Relaxed structures from a DFT study of gaseous GeHMe3; name: trimethylgermane

They can include metastable forms and fragments. An ion may have rearranged or come apart. Learned potentials proposed many of the starting structures.

The neutral form of GeHMe3 (3 C, 1 Ge and 10 H atoms, singlet), relaxed in ωB97X-D3(BJ):
14
pbc="F F F"
Ge 0.274 0.338 -0.294
H 1.08 1.334 -1.16
C -1.082 1.315 0.717
H -0.617 2.062 1.377
H -1.665 0.62 1.34
H -1.776 1.837 0.04
C -0.589 -0.972 -1.456
H -1.168 -1.69 -0.855
H 0.158 -1.534 -2.037
H -1.276 -0.48 -2.161
C 1.487 -0.57 0.937
H 0.928 -1.284 1.563
H 2.261 -1.127 0.388
H 1.987 0.151 1.601

The cation of GeHMe3 (3 C, 1 Ge and 10 H atoms, charge +1, doublet), relaxed in ωB97X-D3(BJ):
14
pbc="F F F"
Ge 0.306 0.483 -0.376
H 1.674 1.152 -0.526
C -1.055 1.454 0.558
H -0.652 1.976 1.436
H -1.885 0.795 0.85
H -1.445 2.213 -0.144
C -0.18 -0.839 -1.675
H -1.03 -1.443 -1.33
H 0.671 -1.485 -1.934
H -0.488 -0.294 -2.585
C 0.987 -0.936 1.349
H 0.038 -1.459 1.514
H 1.779 -1.459 0.8
H 1.281 -0.159 2.065
